Relaxed surfaces of Ir2BrCl5 (Cm)

Miller indices refer to the conventional cell with roughly a = 6.1 Å, b = 10.5 Å, c = 6.3 Å, beta = 109.0°. A slab's termination, or an adsorbate's site, needn't be the most stable one. Unless it was free, the lattice is the bulk crystal's, which may come from another functional.

A (001) slab (3 Br, 15 Cl and 6 Ir atoms), relaxed in r2SCAN with the first 8 atoms held:
24
Lattice="6.089 0 0 -3.0445 5.3369 0 0 0 28.983" pbc="T T F"
Br 3.227 0 13.124
Cl 0.077 1.874 13.264
Cl 3.122 3.463 13.264
Ir 4.188 1.791 14.544
Ir 1.143 3.546 14.544
Cl 5.062 0 15.817
Cl 2.233 1.905 15.858
Cl -0.812 3.432 15.858
Br 5.117 0 7.155
Cl 1.973 1.873 7.296
Cl -1.072 3.464 7.296
Ir -0.006 1.791 8.576
Ir 3.038 3.546 8.576
Cl 0.866 0 9.849
Cl 4.129 1.908 9.89
Cl 1.084 3.429 9.89
Br 1.316 0 19.089
Cl 4.259 1.872 19.226
Cl 1.215 3.465 19.226
Ir 2.281 1.792 20.506
Ir -0.764 3.545 20.506
Cl 3.156 0 21.774
Cl 0.327 1.905 21.822
Cl 3.371 3.431 21.822

A (010) slab (6 Br, 30 Cl and 12 Ir atoms), relaxed in r2SCAN:
48
Lattice="6.089 0 0 2.2864 11.929 0 0 0 30.3307" pbc="T T F"
Br 7.718 10.93 6.911
Cl 4.925 7.313 7.15
Cl 6.197 4.833 8.916
Ir 4.24 6.172 8.97
Cl 4.308 10.666 8.998
Ir 2.304 11.873 8.994
Cl 4.162 1.297 9.095
Cl 2.25 7.387 9.097
Cl 3.139 4.725 10.532
Cl 7.352 10.647 10.598
Cl 1.113 1.228 10.702
Ir 1.171 5.994 10.683
Cl 5.276 7.236 10.675
Ir 5.368 11.877 10.723
Br 6.327 4.49 12.432
Cl 3.965 1.187 12.538
Cl 2.07 7.186 12.518
Br 4.422 10.416 12.501
Cl 3.152 4.59 14.348
Ir 1.179 5.875 14.266
Ir 5.365 11.829 14.309
Cl 1.118 1.208 14.405
Cl 5.308 7.185 14.384
Cl 7.339 10.542 14.41
Cl 4.165 1.221 15.947
Cl 6.195 4.578 15.921
Cl 2.261 7.172 15.926
Ir 4.222 5.865 16.022
Cl 4.295 10.554 15.983
Ir 2.322 11.84 16.064
Cl 0.927 1.221 17.812
Br 3.278 4.452 17.83
Cl 5.109 7.152 17.793
Br 7.47 10.454 17.899
Ir 0.028 0.029 19.647
Ir 4.225 5.912 19.608
Cl 2.256 7.192 19.629
Cl 4.133 1.272 19.655
Cl 6.209 4.682 19.733
Cl 4.282 10.689 19.799
Cl 1.106 1.423 21.234
Cl 5.306 7.261 21.236
Cl 3.165 4.702 21.333
Ir 1.161 5.909 21.336
Ir 3.097 0.207 21.361
Cl 7.34 10.797 21.414
Cl 3.782 1.348 23.181
Br 6.574 4.965 23.419

A (101) slab (6 Br, 30 Cl and 12 Ir atoms), relaxed in r2SCAN with the first 20 atoms held:
48
Lattice="9.971 0 0 0 10.6738 0 0 0 26.6818" pbc="T T F"
Br 5.006 0 10.802
Cl 5.174 3.463 10.851
Cl 5.174 7.211 10.851
Cl 7.586 5.337 12.237
Cl 7.438 1.905 12.399
Cl 7.438 8.769 12.399
Ir 5.085 1.791 12.514
Ir 5.085 8.883 12.514
Br 2.566 5.337 12.624
Cl 2.734 1.874 12.672
Cl 2.734 8.8 12.672
Cl 5.146 0 14.058
Cl 4.999 3.432 14.22
Cl 4.999 7.242 14.22
Ir 2.645 3.546 14.336
Ir 2.645 7.127 14.336
Br 0.127 0 14.445
Cl 0.295 3.463 14.494
Cl 0.295 7.211 14.494
Cl 2.706 5.337 15.879
Br 0.142 0 7.214
Cl 9.901 3.381 7.299
Cl 9.901 7.293 7.299
Ir 0.07 1.803 8.919
Ir 0.07 8.871 8.919
Cl 2.338 1.912 8.968
Br 7.458 5.337 8.99
Cl 2.338 8.762 8.968
Cl 7.628 1.856 9.054
Cl 7.628 8.818 9.054
Cl 0.019 0 10.443
Cl 9.876 3.461 10.604
Cl 9.876 7.212 10.604
Ir 7.529 3.549 10.691
Ir 7.529 7.124 10.691
Cl 2.581 1.851 16.003
Cl 2.581 8.823 16.003
Ir 0.235 1.796 16.158
Ir 0.235 8.877 16.158
Cl 7.867 2.2 16.375
Cl 7.867 8.474 16.375
Br 5.993 5.337 17.36
Cl 0.223 0 17.695
Ir 8.072 4.045 17.744
Ir 8.072 6.629 17.744
Cl 0.296 3.32 17.955
Cl 0.296 7.354 17.955
Cl 8.258 5.337 19.592

A (101) slab (6 Br, 30 Cl and 12 Ir atoms), relaxed in r2SCAN with the first 20 atoms held:
48
Lattice="9.971 0 0 0 10.6738 0 0 0 26.6818" pbc="T T F"
Br 5.006 0 10.802
Cl 5.174 3.463 10.851
Cl 5.174 7.211 10.851
Cl 7.586 5.337 12.237
Cl 7.438 1.905 12.399
Cl 7.438 8.769 12.399
Ir 5.085 1.791 12.514
Ir 5.085 8.883 12.514
Br 2.566 5.337 12.624
Cl 2.734 1.874 12.672
Cl 2.734 8.8 12.672
Cl 5.146 0 14.058
Cl 4.999 3.432 14.22
Cl 4.999 7.242 14.22
Ir 2.645 3.546 14.336
Ir 2.645 7.127 14.336
Br 0.127 0 14.445
Cl 0.295 3.463 14.494
Cl 0.295 7.211 14.494
Cl 2.706 5.337 15.879
Br 0.057 0 7.187
Cl 9.901 3.387 7.271
Cl 9.901 7.286 7.271
Ir 0.038 1.803 8.887
Cl 2.306 1.844 8.942
Cl 2.306 8.83 8.942
Ir 0.038 8.871 8.887
Cl 7.613 1.862 9.048
Br 7.457 5.337 8.986
Cl 7.613 8.812 9.048
Cl 0.002 0 10.449
Cl 9.874 3.454 10.584
Cl 9.874 7.22 10.584
Ir 7.526 3.548 10.689
Ir 7.526 7.126 10.689
Cl 2.58 1.85 16.002
Cl 2.58 8.824 16.002
Ir 0.235 1.795 16.157
Ir 0.235 8.879 16.157
Cl 7.866 2.198 16.372
Cl 7.866 8.476 16.372
Br 5.995 5.337 17.344
Cl 0.225 0 17.695
Ir 8.068 4.043 17.739
Ir 8.068 6.63 17.739
Cl 0.293 3.321 17.953
Cl 0.293 7.353 17.953
Cl 8.252 5.337 19.587

A (11-2) slab (4 Br, 20 Cl and 8 Ir atoms), relaxed in r2SCAN with the first 14 atoms held:
32
Lattice="6.1442 0 0 -1.052 10.7357 0 0 0 26.1501" pbc="T T F"
Cl 0.323 10.128 10.974
Ir 1.445 8.052 11.118
Cl 2.37 5.882 11.207
Cl 4.645 0.985 11.988
Ir 4.479 9.527 12.104
Br -0.586 7.307 12.327
Cl 1.336 2.554 13.037
Cl 2.498 8.735 13.113
Cl 4.393 3.79 13.912
Ir 5.515 1.713 14.056
Cl -0.757 10.279 14.145
Cl 1.518 5.382 14.926
Ir 2.404 3.189 15.042
Br 3.483 0.969 15.265
Cl 0.358 4.453 7.181
Cl 3.416 5.711 8.063
Cl 5.363 1.506 8.176
Ir 4.572 3.63 8.297
Cl 0.576 7.321 9.05
Ir 1.435 5.116 9.18
Br 2.5 2.876 9.368
Cl 3.409 8.896 10.101
Cl 5.586 4.39 10.166
Cl 4.353 6.913 15.94
Cl 0.426 2.397 16.055
Cl 1.282 8.213 16.831
Ir 2.393 6.126 16.987
Cl 3.308 3.944 17.088
Ir -0.697 7.561 17.964
Br 0.35 5.427 18.172
Cl 3.45 6.869 18.959
Cl 0.009 8.582 19.853
